Relaxed structures from a DFT study of the aqueous equilibrium [PdCl3(H2O)]⁻ + Cl⁻ ⇌ [PdCl4]²⁻ + H2O

They can include metastable forms and fragments. Learned potentials proposed many of the starting structures.

A dissolved species (4 Cl and 1 Pd atoms, charge -2, singlet), relaxed in B3LYP-D4 in a continuum of water:
5
pbc="F F F"
Pd 0 0 0
Cl 0.273 2.13 -0.985
Cl 2.327 -0.116 0.389
Cl -2.328 0.117 -0.387
Cl -0.273 -2.132 0.982

A dissolved species with 12 outer waters (4 Cl, 24 H, 12 O and 1 Pd atoms, charge -2, singlet), relaxed in B3LYP-D4 in a continuum of water:
41
pbc="F F F"
Pd 1.539 0.171 2.648
Cl 2.214 2.418 2.516
Cl 3.418 -0.444 1.366
Cl -0.3 0.797 3.974
Cl 0.915 -2.098 2.811
O 1.273 3.509 -1.337
H 0.732 3.658 -0.52
H 0.64 3.189 -1.997
O 2.325 -2.515 -0.877
H 2.573 -2.081 -0.037
H 2.039 -1.759 -1.445
O -3.793 -1.585 1.536
H -4.415 -1.502 0.798
H -2.925 -1.811 1.116
O -0.4 0.39 -0.347
H 0.232 0.638 0.351
H -0.765 -0.482 -0.039
O -1.291 -2.008 0.546
H -0.969 -2.652 -0.138
H -0.658 -2.095 1.293
O -0.17 -3.646 -1.311
H 0.742 -3.38 -1.045
H -0.275 -3.206 -2.186
O -0.161 3.885 0.971
H -0.965 3.322 0.838
H 0.428 3.371 1.562
O 3.186 1.505 -1.254
H 2.52 2.23 -1.178
H 3.211 1.073 -0.378
O 1.385 -0.323 -2.309
H 0.689 -0.064 -1.657
H 2.114 0.312 -2.115
O -0.186 -2.155 -3.698
H 0.456 -1.488 -3.369
H 0.273 -2.609 -4.421
O -2.306 2.278 0.353
H -1.695 1.592 -0.002
H -2.69 1.845 1.154
O -3.195 0.91 2.586
H -3.428 0.017 2.235
H -2.317 0.794 3.004

A dissolved species with 12 outer waters (4 Cl, 24 H, 12 O and 1 Pd atoms, charge -2, singlet), relaxed in B3LYP-D4 in a continuum of water:
41
pbc="F F F"
Pd 0.374 0.719 0.788
Cl -0.213 2.283 -0.871
Cl 2.132 -0.014 -0.591
Cl -1.387 1.448 2.178
Cl 0.977 -0.854 2.441
O 5.091 -2.843 1.184
H 5.011 -1.866 1.288
H 4.181 -3.171 1.38
O 4.614 -0.1 1.437
H 5.284 0.459 1.016
H 3.829 -0.024 0.854
O 2.154 -3.208 -1.249
H 3.119 -3.261 -1.45
H 1.994 -2.252 -1.128
O -3.042 -0.954 0.726
H -2.642 -0.258 1.283
H -2.367 -1.673 0.73
O 4.918 -3.233 -1.52
H 5.072 -3.112 -0.547
H 5.309 -4.093 -1.734
O -0.982 -2.802 0.728
H -1.117 -3.634 1.207
H -0.347 -2.3 1.278
O -4.688 2.327 -1.438
H -4.315 3.108 -1.907
H -4.021 1.611 -1.576
O -2.734 0.378 -1.672
H -2.854 -0.145 -0.841
H -1.945 0.927 -1.492
O -3.93 3.153 1.084
H -3.219 2.54 1.355
H -4.255 2.799 0.218
O 2.431 -3.621 1.483
H 2.036 -2.791 1.814
H 2.266 -3.577 0.511
O -2.094 4.823 -0.15
H -2.784 4.346 0.371
H -1.412 4.134 -0.284
O -3.455 4.597 -2.544
H -2.943 4.779 -1.716
H -4.048 5.357 -2.644
